Relaxed surfaces of Li2BeSiSe4 (I-4)

Miller indices refer to the conventional cell with roughly a = 5.8 Å, c = 10.1 Å. A slab's termination, or an adsorbate's site, needn't be the most stable one. Unless it was free, the lattice is the bulk crystal's, which may come from another functional.

A (101) slab (3 Be, 6 Li, 12 Se and 3 Si atoms), relaxed in r2SCAN with the first 8 atoms held:
24
Lattice="5.7979 0 0 -2.8989 5.7882 0 0 0 28.2961" pbc="T T F"
Se -1.452 3.087 12.048
Be 0 1.433 12.484
Se 1.693 5.443 13.133
Si 2.899 3.601 13.739
Se 1.452 1.879 14.136
Li 0 5.769 14.993
Se -1.693 3.994 15.638
Li 0 2.149 16.248
Se 1.519 0.239 7.088
Se -1.197 2.519 7.974
Be -0.254 4.458 8.019
Si 0.049 0.75 8.678
Se 1.533 4.758 9.182
Li 2.914 2.758 9.81
Se 1.196 1.112 10.666
Li 0.001 5.07 11.183
Se 4.339 0.196 17.157
Be 2.926 4.306 17.45
Se 1.726 2.528 18.333
Si 2.916 0.616 18.908
Se -1.43 4.64 19.136
Li -0.441 2.318 19.496
Li 2.192 4.493 20.308
Se 3.923 0.846 20.88

A (100) slab (4 Be, 8 Li, 16 Se and 4 Si atoms), relaxed in r2SCAN:
32
Lattice="5.7979 0 0 0 10.0199 0 0 0 25.6503" pbc="T T F"
Se 4.863 4.131 6.901
Se 1.435 1.426 7.342
Li 2.856 3.421 8.078
Si 5.749 2.782 8.416
Li 0.085 5.951 8.372
Be 2.566 0.513 8.929
Se 4.317 1.486 9.753
Se 1.633 8.78 9.763
Se 1.169 4.078 9.91
Se 4.213 6.247 10.232
Li 0.046 0.113 11.294
Li 2.923 2.905 11.443
Si 2.877 7.675 11.352
Be 5.766 5.276 11.468
Se 1.429 6.466 12.663
Se 4.07 9.045 12.717
Se 4.627 4.035 12.934
Se 1.47 1.456 12.987
Be 2.93 0.266 14.182
Li 5.774 7.915 14.207
Si 0.021 2.665 14.299
Li 2.852 5.122 14.357
Se 4.484 1.237 15.419
Se 1.73 9.088 15.74
Se 1.266 3.77 15.887
Se 4.38 6.496 15.897
Be 0.333 5.523 16.721
Si 2.948 7.792 17.234
Li 2.814 0.941 17.278
Li 0.043 8.431 17.573
Se 1.464 6.436 18.308
Se 3.833 9.141 18.749

A (101) slab (6 Be, 12 Li, 24 Se and 6 Si atoms), relaxed in r2SCAN with the first 20 atoms held:
48
Lattice="5.7979 0 0 0 11.5764 0 0 0 29.1149" pbc="T T F"
Se 1.206 1.109 11.438
Se 4.105 6.898 11.438
Li 0 5.053 12.048
Li 2.899 10.841 12.048
Se 4.346 3.087 12.867
Se 1.447 8.875 12.867
Be 0 1.433 13.303
Be 2.899 7.221 13.303
Se 1.693 5.443 13.952
Se 4.592 11.231 13.952
Si 2.899 3.601 14.557
Si 0 9.389 14.557
Se 1.452 1.879 14.954
Se 4.351 7.667 14.954
Li 0 5.769 15.812
Li 2.899 11.557 15.812
Se 4.105 3.994 16.456
Se 1.206 9.782 16.456
Li 0 2.149 17.067
Li 2.899 7.937 17.067
Se 1.409 0.261 7.841
Se 4.337 6.036 7.797
Li 2.21 2.699 8.075
Se 4.602 2.584 8.839
Se 1.641 8.337 8.765
Be 2.598 10.267 8.794
Be 5.459 4.591 8.866
Si 2.964 6.619 9.482
Si 5.789 0.731 9.561
Se 1.545 4.744 9.837
Se 4.388 10.532 9.929
Li 0.067 8.603 10.796
Li 2.929 2.882 10.928
Se 1.449 6.01 17.78
Se 4.31 0.223 17.963
Be 2.854 4.379 18.281
Be 5.753 10.134 18.442
Se 1.648 2.588 18.891
Se 4.611 8.289 19.031
Si 0.082 6.435 19.601
Si 2.821 0.744 19.705
Se 4.424 4.67 19.798
Se 1.372 10.597 20.053
Li 5.415 2.364 20.316
Li 2.661 8.46 20.716
Li 2.483 4.034 21.289
Se 1.23 6.493 21.484
Se 3.631 1.382 21.658

A (112) slab (4 Be, 8 Li, 16 Se and 4 Si atoms), relaxed in r2SCAN with the first 12 atoms held:
32
Lattice="6.4736 0 0 0 8.1994 0 0 0 26.7973" pbc="T T F"
Be 3.877 0 11.152
Si 0.64 2.05 11.152
Li 3.877 4.1 11.152
Li 0.64 6.15 11.152
Se 0.452 2.22 13.422
Se 3.626 8.025 13.376
Se 3.41 4.274 13.639
Se 0.231 5.979 13.691
Li 1.281 0 14.325
Li 4.518 2.05 14.325
Be 1.281 4.1 14.325
Si 4.518 6.15 14.325
Se 2.529 8.028 6.914
Se 5.43 5.887 7.187
Se 2.168 4.314 7.279
Li 0.252 7.897 7.921
Li 2.992 2.006 8.045
Si 3.285 6.216 7.969
Be 0.276 4.595 8.241
Se 6.169 3.914 10.204
Se 3.081 6.319 10.271
Se 5.994 0.212 10.38
Se 2.83 1.896 10.557
Se 0.971 3.876 16.5
Se 4.395 6.326 16.607
Se 0.866 0.137 16.809
Be 5.18 0.121 16.9
Se 4.148 1.982 17.003
Li 1.957 6.081 17.187
Si 1.889 2.084 17.621
Li 5.842 3.251 18.505
Se 1.456 2.436 19.716

A (301) slab (6 Be, 12 Li, 24 Se and 6 Si atoms), relaxed in r2SCAN with the first 20 atoms held:
48
Lattice="5.7979 0 0 -2.8989 15.3069 0 0 0 26.6418" pbc="T T F"
Se -1.206 13.291 11.078
Se 4.351 0.414 11.295
Li 0 6.83 11.305
Be 2.899 9.29 11.779
Se 1.206 2.904 12.021
Si 0 11.749 12.254
Se 4.346 5.241 12.723
Li 2.899 14.209 12.728
Se 1.693 7.823 12.975
Li 2.899 1.362 13.203
Se -1.447 10.253 13.193
Be 0 3.821 13.677
Se 1.206 12.743 13.919
Si 2.899 6.281 14.151
Li 0 8.741 14.626
Se -1.452 15.08 14.621
Se 4.592 2.354 14.873
Se 1.452 4.785 15.091
Li 2.899 11.2 15.1
Be 0 13.66 15.575
Se 4.401 6.359 7.036
Se 2.023 9.09 7.151
Li 0.003 8.18 8.138
Be -0.286 5.157 8.437
Si 2.909 7.453 8.351
Se 1.418 0.898 8.906
Li 2.99 10.594 8.946
Se 4.537 3.365 9.057
Se 1.485 5.918 9.406
Se 4.115 8.418 10.091
Si 0.005 1.931 10.297
Be -0.322 15.107 10.316
Li 2.91 4.273 10.763
Se 1.338 10.587 10.837
Se 4.063 7.182 15.936
Si 0.033 0.824 16.087
Li 2.686 2.921 16.394
Se 1.348 9.528 16.577
Li 0.657 6.735 16.665
Se -1.203 12.203 16.823
Se 1.503 14.55 16.96
Be 3.218 8.748 17.208
Se 1.069 1.697 17.858
Si -0.02 10.701 18.185
Li 2.584 12.635 18.236
Li -0.584 14.837 18.249
Se -1.449 9.122 18.94
Se 0.99 11.726 19.809
